Relaxed structures from a DFT study of P substituting for Al at the Σ5 (310)[001] symmetric tilt grain boundary in CsCl-type RuAl

They can include metastable forms and reference structures, such as a clean host or a free molecule. Learned potentials proposed many of the starting structures, and made any amorphous part.

A periodic cell (Al77PRu78), relaxed in r2SCAN with the first 24 atoms held:
156
Lattice="8.9491 0 0 0 9.4332 0 0 0 25.0331" pbc="T T T"
Ru 1.492 8.683 0.612
Ru 4.475 8.683 0.612
Ru 7.458 8.683 0.612
Al 0 4.099 0.861
Al 2.983 4.099 0.861
Al 5.966 4.099 0.861
Ru 1.492 5.923 1.692
Ru 4.475 5.923 1.692
Ru 7.458 5.923 1.692
Al 0 0.98 1.961
Al 2.983 0.98 1.961
Al 5.966 0.98 1.961
Al 0 8.631 23.527
Al 2.983 8.631 23.527
Al 5.966 8.631 23.527
Ru 1.492 3.82 23.87
Ru 4.475 3.82 23.87
Ru 7.458 3.82 23.87
Al 0 1.786 24.472
Al 2.983 1.786 24.472
Al 5.966 1.786 24.472
Ru 0 6.539 24.729
Ru 2.983 6.539 24.729
Ru 5.966 6.539 24.729
Ru 1.492 2.964 2.548
Ru 4.475 2.965 2.55
Ru 7.458 2.964 2.547
Al 0 7.753 2.638
Al 2.982 7.753 2.637
Al 5.968 7.753 2.637
Al 0.001 4.818 3.626
Al 2.981 4.817 3.627
Al 5.969 4.817 3.627
Ru 1.492 0.111 3.691
Ru 4.475 0.109 3.689
Ru 7.458 0.112 3.691
Al 0.001 2.041 4.543
Al 2.984 2.041 4.542
Al 5.966 2.041 4.542
Ru 1.491 6.728 4.496
Ru 4.475 6.726 4.491
Ru 7.458 6.728 4.496
Ru 1.49 3.885 5.498
Ru 4.475 3.886 5.495
Ru 7.461 3.885 5.498
Al 0.001 8.568 5.555
Al 2.983 8.569 5.554
Al 5.967 8.568 5.554
Ru 1.495 1.064 6.443
Ru 4.476 1.059 6.44
Ru 7.458 1.064 6.443
Al 0.001 5.813 6.381
Al 2.984 5.809 6.377
Al 5.967 5.809 6.377
Al 0.002 2.904 7.415
Al 2.979 2.911 7.398
Al 5.973 2.911 7.398
Ru 1.496 7.646 7.427
Ru 4.476 7.645 7.414
Ru 7.455 7.646 7.427
Ru 4.477 4.847 8.248
Al 0.002 0.117 8.261
Al 2.973 0.135 8.31
Al 5.98 0.135 8.309
Ru 1.492 4.841 8.252
Ru 7.461 4.841 8.252
Ru 4.477 2.01 9.34
Al 2.966 6.636 9.298
Al 5.986 6.635 9.298
Al 0.002 6.667 9.304
Ru 1.447 1.983 9.441
Ru 7.507 1.983 9.441
Al 0.003 4.027 10.018
Al 2.982 3.968 10.015
Al 5.972 3.968 10.015
Ru 4.477 8.481 10.171
Ru 1.447 8.588 10.255
Ru 7.506 8.588 10.255
P 0.002 0.821 10.981
Al 3.058 0.822 11.016
Al 5.896 0.822 11.016
Ru 4.477 5.637 11.34
Ru 1.496 5.661 11.34
Ru 7.458 5.661 11.34
Al 0.002 7.647 12.023
Al 2.984 7.671 11.964
Al 5.97 7.671 11.964
Ru 0 2.796 12.111
Ru 3.034 2.896 12.198
Ru 5.914 2.897 12.198
Ru 1.469 0.647 13.047
Ru 7.486 0.644 13.047
Ru 4.477 0.718 13.149
Al 0.002 5.279 13.35
Al 2.989 5.308 13.364
Al 5.964 5.308 13.364
Ru 1.486 3.459 14.17
Ru 4.476 3.479 14.239
Ru 7.465 3.459 14.169
Al 0.002 8.421 14.492
Al 2.985 8.418 14.484
Al 5.968 8.417 14.484
Ru 1.49 6.439 15.036
Ru 7.464 6.439 15.036
Al 2.973 1.649 15.137
Al 5.98 1.649 15.137
Al 0.002 1.652 15.127
Ru 4.476 6.44 15.05
Al 0.002 4.586 16.114
Al 2.971 4.596 16.125
Al 5.981 4.596 16.126
Ru 1.493 9.305 16.197
Ru 4.477 9.308 16.201
Ru 7.46 9.305 16.197
Ru 1.494 2.689 16.992
Ru 4.476 2.692 16.995
Ru 7.459 2.689 16.992
Al 0.002 7.372 17.048
Al 2.984 7.374 17.048
Al 5.969 7.373 17.048
Ru 1.491 5.536 17.993
Ru 4.476 5.535 17.995
Ru 7.462 5.536 17.993
Al 0.001 0.865 18.061
Al 2.984 0.862 18.063
Al 5.968 0.863 18.063
Al 0.001 3.619 18.878
Al 2.983 3.62 18.879
Al 5.968 3.621 18.879
Ru 1.492 8.374 18.939
Ru 4.475 8.372 18.941
Ru 7.458 8.374 18.939
Ru 1.492 1.796 19.922
Ru 4.475 1.796 19.923
Ru 7.458 1.796 19.922
Al 0.001 6.529 19.901
Al 2.983 6.527 19.9
Al 5.967 6.527 19.9
Ru 1.491 4.598 20.753
Ru 4.475 4.597 20.753
Ru 7.458 4.598 20.753
Al 0 9.307 20.812
Al 2.983 9.307 20.813
Al 5.967 9.307 20.813
Al 0 2.82 21.813
Al 2.983 2.82 21.813
Al 5.967 2.82 21.813
Ru 1.492 7.443 21.865
Ru 4.475 7.442 21.866
Ru 7.458 7.443 21.865
Al 0 5.483 22.528
Al 2.983 5.482 22.528
Al 5.967 5.482 22.527
Ru 1.492 0.95 22.697
Ru 4.475 0.95 22.697
Ru 7.458 0.95 22.697

A periodic cell (Al77PRu78), relaxed in r2SCAN with the first 24 atoms held:
156
Lattice="8.9491 0 0 0 9.4332 0 0 0 25.0331" pbc="T T T"
Ru 1.492 8.683 0.612
Ru 4.475 8.683 0.612
Ru 7.458 8.683 0.612
Al 0 4.099 0.861
Al 2.983 4.099 0.861
Al 5.966 4.099 0.861
Ru 1.492 5.923 1.692
Ru 4.475 5.923 1.692
Ru 7.458 5.923 1.692
Al 0 0.98 1.961
Al 2.983 0.98 1.961
Al 5.966 0.98 1.961
Al 0 8.631 23.527
Al 2.983 8.631 23.527
Al 5.966 8.631 23.527
Ru 1.492 3.82 23.87
Ru 4.475 3.82 23.87
Ru 7.458 3.82 23.87
Al 0 1.786 24.472
Al 2.983 1.786 24.472
Al 5.966 1.786 24.472
Ru 0 6.539 24.729
Ru 2.983 6.539 24.729
Ru 5.966 6.539 24.729
Ru 1.492 2.96 2.549
Ru 4.475 2.958 2.545
Ru 7.458 2.96 2.549
Al 0 7.749 2.636
Al 2.982 7.747 2.638
Al 5.968 7.747 2.638
Al 0 4.807 3.626
Al 2.985 4.806 3.625
Al 5.965 4.806 3.625
Ru 1.492 0.102 3.688
Ru 4.475 0.099 3.685
Ru 7.458 0.102 3.688
Al 0 2.026 4.542
Al 2.984 2.026 4.544
Al 5.966 2.026 4.544
Ru 1.488 6.71 4.493
Ru 4.475 6.71 4.492
Ru 7.46 6.71 4.493
Ru 1.494 3.869 5.497
Ru 4.475 3.867 5.496
Ru 7.457 3.869 5.497
Al 0 8.546 5.55
Al 2.986 8.548 5.547
Al 5.964 8.548 5.547
Ru 1.494 1.031 6.443
Ru 4.476 1.039 6.438
Ru 7.457 1.031 6.443
Al 0.001 5.772 6.393
Al 2.971 5.785 6.375
Al 5.979 5.785 6.374
Al 0.001 2.864 7.341
Al 2.973 2.883 7.397
Al 5.979 2.883 7.397
Ru 1.494 7.609 7.404
Ru 4.475 7.614 7.407
Ru 7.457 7.609 7.404
Ru 4.476 4.821 8.226
Al 0.001 0.112 8.313
Al 2.976 0.103 8.303
Al 5.976 0.102 8.303
Ru 1.449 4.776 8.332
Ru 7.503 4.776 8.332
Ru 4.476 1.955 9.34
Al 0.001 6.65 9.265
Al 2.979 6.601 9.284
Al 5.972 6.601 9.284
Ru 1.448 2.031 9.411
Ru 7.505 2.03 9.41
P 0.001 3.931 9.938
Al 3.058 3.929 10.012
Al 5.894 3.929 10.013
Ru 1.493 8.475 10.189
Ru 4.476 8.47 10.184
Ru 7.459 8.475 10.189
Al 2.986 0.794 11.018
Al 5.967 0.794 11.017
Al 0.002 0.757 11.071
Ru 1.459 5.531 11.282
Ru 7.493 5.532 11.282
Ru 4.476 5.624 11.349
Al 0.001 7.588 11.941
Al 2.972 7.628 11.95
Ru -0.001 2.985 12.028
Al 5.979 7.628 11.95
Ru 3.023 2.901 12.203
Ru 5.929 2.901 12.203
Ru 1.501 0.791 13.132
Ru 4.477 0.78 13.141
Ru 7.454 0.79 13.132
Al 0.002 5.346 13.385
Al 2.957 5.345 13.364
Al 5.997 5.345 13.364
Ru 1.48 3.517 14.17
Ru 4.476 3.534 14.211
Ru 7.471 3.517 14.171
Al 0.002 8.476 14.457
Al 2.974 8.476 14.462
Al 5.979 8.476 14.462
Ru 4.477 6.492 15.027
Al 0.002 1.703 15.141
Al 2.978 1.706 15.147
Al 5.975 1.705 15.148
Ru 1.49 6.499 15.065
Ru 7.464 6.5 15.066
Al 0.002 4.631 16.122
Al 2.972 4.638 16.118
Al 5.981 4.638 16.118
Ru 1.492 9.345 16.199
Ru 4.477 9.345 16.19
Ru 7.462 9.345 16.199
Ru 1.494 2.73 16.998
Ru 4.477 2.735 16.995
Ru 7.46 2.73 16.998
Al 0.002 7.415 17.05
Al 2.989 7.413 17.042
Al 5.964 7.413 17.043
Ru 1.493 5.569 18
Ru 4.476 5.567 17.99
Ru 7.46 5.569 18.001
Al 0.002 0.893 18.06
Al 2.986 0.892 18.057
Al 5.966 0.892 18.057
Al 0.001 3.647 18.883
Al 2.985 3.649 18.881
Al 5.966 3.649 18.881
Ru 1.494 8.399 18.94
Ru 4.475 8.4 18.938
Ru 7.457 8.399 18.94
Ru 1.493 1.815 19.922
Ru 4.475 1.817 19.922
Ru 7.457 1.815 19.922
Al 0.001 6.55 19.904
Al 2.986 6.547 19.901
Al 5.964 6.548 19.9
Ru 1.492 4.613 20.755
Ru 4.475 4.614 20.754
Ru 7.458 4.613 20.755
Al 0 9.323 20.813
Al 2.984 9.323 20.813
Al 5.966 9.323 20.813
Al 0 2.829 21.814
Al 2.984 2.83 21.815
Al 5.966 2.83 21.815
Ru 1.492 7.453 21.863
Ru 4.475 7.452 21.864
Ru 7.458 7.453 21.863
Al 0 5.49 22.529
Al 2.983 5.491 22.529
Al 5.967 5.491 22.528
Ru 1.492 0.955 22.696
Ru 4.475 0.955 22.697
Ru 7.458 0.955 22.696

A periodic cell (Al77PRu78), relaxed in r2SCAN with the first 24 atoms held:
156
Lattice="8.9491 0 0 0 9.4332 0 0 0 25.0331" pbc="T T T"
Ru 1.492 8.683 0.612
Ru 4.475 8.683 0.612
Ru 7.458 8.683 0.612
Al 0 4.099 0.861
Al 2.983 4.099 0.861
Al 5.966 4.099 0.861
Ru 1.492 5.923 1.692
Ru 4.475 5.923 1.692
Ru 7.458 5.923 1.692
Al 0 0.98 1.961
Al 2.983 0.98 1.961
Al 5.966 0.98 1.961
Al 0 8.631 23.527
Al 2.983 8.631 23.527
Al 5.966 8.631 23.527
Ru 1.492 3.82 23.87
Ru 4.475 3.82 23.87
Ru 7.458 3.82 23.87
Al 0 1.786 24.472
Al 2.983 1.786 24.472
Al 5.966 1.786 24.472
Ru 0 6.539 24.729
Ru 2.983 6.539 24.729
Ru 5.966 6.539 24.729
Ru 4.475 2.959 2.545
Ru 1.491 2.96 2.55
Ru 7.458 2.96 2.55
Al 0 7.749 2.636
Al 2.983 7.75 2.635
Al 5.967 7.75 2.635
Al 0 4.807 3.629
Al 2.984 4.807 3.627
Al 5.966 4.807 3.627
Ru 1.491 0.102 3.688
Ru 4.475 0.102 3.69
Ru 7.458 0.102 3.688
Al 0.001 2.029 4.546
Al 2.982 2.029 4.544
Al 5.968 2.029 4.544
Ru 1.491 6.714 4.491
Ru 4.475 6.716 4.49
Ru 7.458 6.715 4.491
Ru 1.494 3.871 5.5
Ru 4.475 3.868 5.494
Ru 7.457 3.871 5.5
Al 0.001 8.551 5.553
Al 2.979 8.551 5.552
Al 5.971 8.551 5.552
Ru 1.494 1.037 6.44
Ru 4.476 1.038 6.44
Ru 7.458 1.037 6.44
Al 0.001 5.793 6.376
Al 2.985 5.792 6.375
Al 5.966 5.792 6.375
Al 0.002 2.883 7.396
Al 2.986 2.882 7.404
Al 5.967 2.882 7.404
Ru 1.491 7.617 7.42
Ru 4.476 7.626 7.405
Ru 7.46 7.618 7.42
Ru 4.476 4.813 8.244
Al 0.002 0.099 8.31
Al 2.988 0.106 8.315
Al 5.965 0.106 8.315
Ru 1.492 4.827 8.26
Ru 7.461 4.827 8.26
Al 0.002 6.599 9.32
Al 2.992 6.611 9.285
Al 5.961 6.611 9.285
Ru 1.49 1.965 9.357
Ru 4.477 1.986 9.391
Ru 7.464 1.965 9.357
Al 0.002 3.933 9.991
Al 2.968 3.943 10.019
Al 5.986 3.943 10.019
Ru 1.489 8.45 10.213
Ru 7.465 8.45 10.213
Ru 4.477 8.471 10.197
Al 0.003 0.782 11.021
Al 2.977 0.784 11.029
Al 5.978 0.784 11.029
Ru 4.477 5.616 11.277
Ru 1.451 5.57 11.516
Ru 7.503 5.569 11.517
Al 0.002 7.638 12.008
Al 2.997 7.626 11.971
Al 5.956 7.626 11.97
Ru 3.057 2.89 12.208
Ru 5.895 2.89 12.208
Ru 8.947 2.894 12.154
Ru 4.478 0.719 13.148
Ru 1.488 0.802 13.146
Ru 7.467 0.802 13.146
P 0.002 5.244 13.403
Al 3.122 5.314 13.369
Al 5.831 5.314 13.369
Ru 1.477 3.572 14.157
Ru 7.474 3.572 14.158
Ru 4.476 3.467 14.274
Al 0.002 8.523 14.463
Al 2.982 8.454 14.477
Al 5.971 8.453 14.477
Ru 1.45 6.445 14.868
Ru 7.503 6.444 14.868
Ru 4.477 6.481 15.11
Al 0.002 1.722 15.155
Al 2.965 1.672 15.165
Al 5.988 1.671 15.165
Al 2.971 4.632 16.135
Al 5.981 4.632 16.136
Al 0.002 4.612 16.163
Ru 1.49 9.318 16.195
Ru 4.477 9.324 16.206
Ru 7.464 9.317 16.195
Ru 1.498 2.721 16.997
Ru 4.476 2.717 17.012
Ru 7.455 2.721 16.997
Al 0.002 7.389 17.013
Al 2.977 7.404 17.057
Al 5.975 7.404 17.057
Ru 1.49 5.567 17.982
Ru 4.476 5.561 18.004
Ru 7.463 5.567 17.982
Al 0.001 0.885 18.055
Al 2.982 0.879 18.064
Al 5.97 0.879 18.064
Al 0.001 3.64 18.883
Al 2.982 3.642 18.886
Al 5.969 3.642 18.885
Ru 1.487 8.387 18.936
Ru 4.475 8.392 18.948
Ru 7.464 8.387 18.936
Ru 1.492 1.81 19.92
Ru 4.475 1.808 19.928
Ru 7.458 1.81 19.919
Al 0.001 6.543 19.902
Al 2.982 6.543 19.903
Al 5.969 6.543 19.903
Ru 1.491 4.613 20.752
Ru 4.475 4.607 20.758
Ru 7.458 4.613 20.752
Al 0 9.319 20.813
Al 2.978 9.317 20.813
Al 5.972 9.317 20.813
Al 0.001 2.827 21.811
Al 2.98 2.828 21.814
Al 5.97 2.828 21.814
Ru 1.492 7.45 21.866
Ru 7.458 7.45 21.866
Ru 4.475 7.451 21.864
Al 0.001 5.488 22.528
Al 2.983 5.488 22.529
Al 5.967 5.488 22.528
Ru 1.491 0.954 22.697
Ru 4.475 0.954 22.696
Ru 7.458 0.954 22.697

A periodic cell (Al77PRu78), relaxed in r2SCAN with the first 24 atoms held:
156
Lattice="8.9491 0 0 0 9.4332 0 0 0 25.0331" pbc="T T T"
Ru 1.492 8.683 0.612
Ru 4.475 8.683 0.612
Ru 7.458 8.683 0.612
Al 0 4.099 0.861
Al 2.983 4.099 0.861
Al 5.966 4.099 0.861
Ru 1.492 5.923 1.692
Ru 4.475 5.923 1.692
Ru 7.458 5.923 1.692
Al 0 0.98 1.961
Al 2.983 0.98 1.961
Al 5.966 0.98 1.961
Al 0 8.631 23.527
Al 2.983 8.631 23.527
Al 5.966 8.631 23.527
Ru 1.492 3.82 23.87
Ru 4.475 3.82 23.87
Ru 7.458 3.82 23.87
Al 0 1.786 24.472
Al 2.983 1.786 24.472
Al 5.966 1.786 24.472
Ru 0 6.539 24.729
Ru 2.983 6.539 24.729
Ru 5.966 6.539 24.729
Ru 1.492 2.959 2.548
Ru 4.475 2.959 2.548
Ru 7.457 2.959 2.548
Al 0 7.749 2.636
Al 2.983 7.749 2.636
Al 5.966 7.749 2.636
Al 0 4.807 3.627
Al 2.983 4.807 3.627
Al 5.966 4.807 3.626
Ru 1.491 0.101 3.689
Ru 4.475 0.101 3.69
Ru 7.458 0.101 3.69
Al 0.001 2.028 4.544
Al 2.984 2.027 4.545
Al 5.966 2.027 4.545
Ru 1.491 6.714 4.492
Ru 4.474 6.715 4.491
Ru 7.458 6.714 4.492
Ru 1.493 3.869 5.496
Ru 4.475 3.869 5.496
Ru 7.458 3.869 5.496
Al 0.001 8.55 5.555
Al 2.982 8.55 5.555
Al 5.967 8.55 5.555
Ru 1.493 1.035 6.441
Ru 4.476 1.033 6.442
Ru 7.459 1.036 6.441
Al 0.001 5.791 6.375
Al 2.985 5.792 6.376
Al 5.967 5.792 6.376
Al 0.002 2.882 7.399
Al 2.986 2.881 7.401
Al 5.966 2.881 7.401
Ru 1.491 7.62 7.42
Ru 4.476 7.621 7.418
Ru 7.46 7.62 7.42
Ru 1.493 4.819 8.246
Ru 4.477 4.818 8.246
Ru 7.46 4.819 8.246
Al 0.002 0.104 8.317
Al 2.979 0.104 8.32
Al 5.974 0.104 8.32
Al 0.002 6.602 9.312
Al 2.983 6.605 9.303
Al 5.969 6.605 9.303
Ru 1.493 1.975 9.366
Ru 4.477 1.969 9.37
Ru 7.461 1.975 9.366
Al 0.002 3.939 10.015
Al 2.982 3.935 10.012
Al 5.972 3.935 10.013
Ru 1.483 8.464 10.219
Ru 4.477 8.474 10.198
Ru 7.471 8.464 10.219
Al 0.003 0.793 11.024
Al 2.97 0.789 11.039
Al 5.984 0.789 11.039
Ru 4.476 5.58 11.349
Ru 1.491 5.612 11.352
Ru 7.462 5.612 11.352
Al 2.99 7.618 11.955
Al 5.963 7.618 11.955
Al 0.002 7.652 12.056
Ru 0 2.883 12.203
Ru 2.959 2.894 12.21
Ru 5.99 2.894 12.21
Ru 4.477 0.779 13.143
Ru 1.464 0.696 13.189
Ru 7.49 0.696 13.189
Al 0.002 5.27 13.343
Al 2.985 5.331 13.382
Al 5.968 5.331 13.382
Ru 1.495 3.513 14.222
Ru 4.475 3.514 14.211
Ru 7.456 3.513 14.222
P 0.002 8.478 14.524
Al 3.073 8.455 14.455
Al 5.879 8.455 14.455
Ru 1.451 6.568 14.969
Ru 7.502 6.568 14.969
Ru 4.476 6.458 15.08
Al 0.002 1.733 15.176
Al 2.985 1.689 15.163
Al 5.968 1.689 15.163
Al 0.002 4.647 16.123
Al 2.97 4.627 16.136
Al 5.982 4.627 16.135
Ru 1.457 9.294 16.106
Ru 7.495 9.294 16.106
Ru 4.476 9.337 16.222
Ru 1.493 2.715 17.01
Ru 4.476 2.72 17.006
Ru 7.46 2.715 17.01
Al 2.973 7.407 17.049
Al 5.979 7.408 17.049
Al 0.001 7.394 17.098
Al 0.001 0.868 18.038
Ru 1.493 5.563 17.989
Ru 4.476 5.567 17.997
Ru 7.459 5.563 17.989
Al 2.973 0.884 18.06
Al 5.979 0.884 18.06
Al 0.001 3.643 18.884
Al 2.986 3.643 18.887
Al 5.965 3.643 18.887
Ru 1.495 8.398 18.934
Ru 4.475 8.395 18.941
Ru 7.456 8.398 18.934
Ru 1.487 1.809 19.919
Ru 4.475 1.809 19.922
Ru 7.463 1.809 19.919
Al 0.001 6.547 19.902
Al 2.985 6.545 19.902
Al 5.966 6.545 19.902
Ru 1.492 4.613 20.754
Ru 4.475 4.61 20.758
Ru 7.458 4.613 20.754
Al 0.001 9.32 20.812
Al 2.983 9.321 20.814
Al 5.966 9.321 20.814
Al 0.001 2.829 21.814
Al 2.981 2.827 21.811
Al 5.969 2.827 21.811
Ru 1.492 7.454 21.86
Ru 4.475 7.451 21.866
Ru 7.458 7.454 21.86
Al 0.001 5.492 22.527
Al 2.982 5.49 22.528
Al 5.968 5.49 22.528
Ru 1.492 0.954 22.698
Ru 4.475 0.955 22.697
Ru 7.458 0.954 22.698

A periodic cell (Al77PRu78), relaxed in r2SCAN with the first 24 atoms held:
156
Lattice="8.9491 0 0 0 9.4332 0 0 0 25.0331" pbc="T T T"
Ru 1.492 8.683 0.612
Ru 4.475 8.683 0.612
Ru 7.458 8.683 0.612
Al 0 4.099 0.861
Al 2.983 4.099 0.861
Al 5.966 4.099 0.861
Ru 1.492 5.923 1.692
Ru 4.475 5.923 1.692
Ru 7.458 5.923 1.692
Al 0 0.98 1.961
Al 2.983 0.98 1.961
Al 5.966 0.98 1.961
Al 0 8.631 23.527
Al 2.983 8.631 23.527
Al 5.966 8.631 23.527
Ru 1.492 3.82 23.87
Ru 4.475 3.82 23.87
Ru 7.458 3.82 23.87
Al 0 1.786 24.472
Al 2.983 1.786 24.472
Al 5.966 1.786 24.472
Ru 0 6.539 24.729
Ru 2.983 6.539 24.729
Ru 5.966 6.539 24.729
Ru 1.492 2.959 2.545
Ru 4.475 2.959 2.546
Ru 7.457 2.959 2.545
Al 0 7.751 2.633
Al 2.983 7.751 2.632
Al 5.966 7.751 2.632
Al 0 4.807 3.625
Al 2.983 4.807 3.625
Al 5.966 4.807 3.624
Ru 1.491 0.102 3.688
Ru 4.475 0.102 3.688
Ru 7.458 0.102 3.688
Al 0.001 2.029 4.542
Al 2.984 2.028 4.543
Al 5.966 2.028 4.543
Ru 1.492 6.716 4.487
Ru 4.475 6.717 4.486
Ru 7.457 6.716 4.487
Ru 1.493 3.869 5.493
Ru 4.475 3.869 5.494
Ru 7.457 3.869 5.493
Al 0 8.55 5.553
Al 2.985 8.551 5.552
Al 5.965 8.551 5.552
Ru 1.493 1.037 6.438
Ru 4.476 1.036 6.439
Ru 7.459 1.037 6.438
Al 0.001 5.796 6.367
Al 2.987 5.796 6.367
Al 5.964 5.796 6.368
Al 0.002 2.881 7.394
Al 2.988 2.878 7.4
Al 5.964 2.878 7.4
Ru 1.495 7.623 7.414
Ru 4.476 7.622 7.417
Ru 7.456 7.623 7.414
Ru 1.499 4.821 8.229
Ru 4.477 4.82 8.242
Ru 7.455 4.821 8.228
Al 0.002 0.11 8.316
Al 2.985 0.11 8.317
Al 5.968 0.11 8.317
Al 0.002 6.608 9.283
Al 2.989 6.606 9.301
Al 5.963 6.606 9.301
Ru 1.494 1.977 9.371
Ru 4.477 1.967 9.371
Ru 7.461 1.978 9.372
Al 0.002 3.947 9.98
Al 2.986 3.935 10.004
Al 5.968 3.935 10.004
Ru 1.495 8.474 10.2
Ru 4.477 8.482 10.206
Ru 7.459 8.474 10.2
Al 0.003 0.789 11.053
Al 2.966 0.799 11.058
Al 5.989 0.799 11.058
Ru 1.491 5.595 11.32
Ru 7.463 5.596 11.319
Ru 4.476 5.576 11.369
Al 0.002 7.594 11.939
Al 2.997 7.603 11.958
Al 5.956 7.603 11.958
Ru 0 2.934 12.175
Ru 2.888 2.926 12.212
Ru 6.062 2.926 12.213
Ru 4.477 0.752 13.143
Ru 1.444 0.835 13.228
Ru 7.51 0.835 13.229
Al 0.001 5.298 13.378
Al 2.929 5.301 13.383
Al 6.024 5.301 13.383
Ru 4.476 3.527 14.179
Ru 1.426 3.432 14.291
Ru 7.525 3.432 14.292
Al 0.002 8.424 14.44
Al 2.98 8.472 14.467
Al 5.973 8.472 14.468
Ru 4.476 6.481 15.019
Ru 1.491 6.488 15.052
Ru 7.462 6.488 15.053
P 0.002 1.683 15.248
Al 3.061 1.693 15.16
Al 5.892 1.693 15.16
Al 2.983 4.62 16.131
Al 5.969 4.62 16.13
Ru 1.449 9.404 16.149
Ru 7.504 9.404 16.149
Al 0.002 4.699 16.166
Ru 4.476 9.315 16.209
Ru 1.444 2.692 16.974
Ru 4.477 2.727 17.02
Ru 7.509 2.692 16.974
Al 2.977 7.405 17.041
Al 5.975 7.405 17.041
Al 0.002 7.43 17.054
Ru 1.498 5.563 18.004
Ru 4.476 5.564 17.993
Ru 7.454 5.564 18.004
Al 0.002 0.848 18.133
Al 2.975 0.882 18.055
Al 5.977 0.882 18.055
Al 0.001 3.643 18.889
Al 2.979 3.644 18.884
Al 5.972 3.645 18.885
Ru 1.5 8.387 18.937
Ru 4.475 8.395 18.938
Ru 7.451 8.387 18.936
Ru 1.499 1.816 19.93
Ru 4.475 1.811 19.917
Ru 7.452 1.816 19.93
Al 0.001 6.544 19.904
Al 2.992 6.543 19.906
Al 5.959 6.543 19.906
Ru 1.492 4.61 20.759
Ru 4.475 4.609 20.757
Ru 7.458 4.61 20.759
Al 0 9.318 20.815
Al 2.986 9.319 20.814
Al 5.964 9.319 20.814
Al 0.001 2.828 21.817
Al 2.987 2.827 21.817
Al 5.963 2.827 21.817
Ru 4.475 7.449 21.869
Ru 1.493 7.452 21.863
Ru 7.457 7.452 21.862
Al 0 5.491 22.53
Al 2.983 5.489 22.53
Al 5.967 5.489 22.53
Ru 1.492 0.953 22.698
Ru 4.475 0.953 22.698
Ru 7.458 0.954 22.698
